Relaxed crystal structures

Al2SnTe (P-4m2), relaxed in r2SCAN+rVV10:
{"group": "P-4m2", "cell": {"a": 4.449, "c": 6.079}, "sites": [["Sn", "1a", 0, 0, 0], ["Te", "1c", 0.5, 0.5, 0.5], ["Al", "2g", 0, 0.5, 0.228]]}
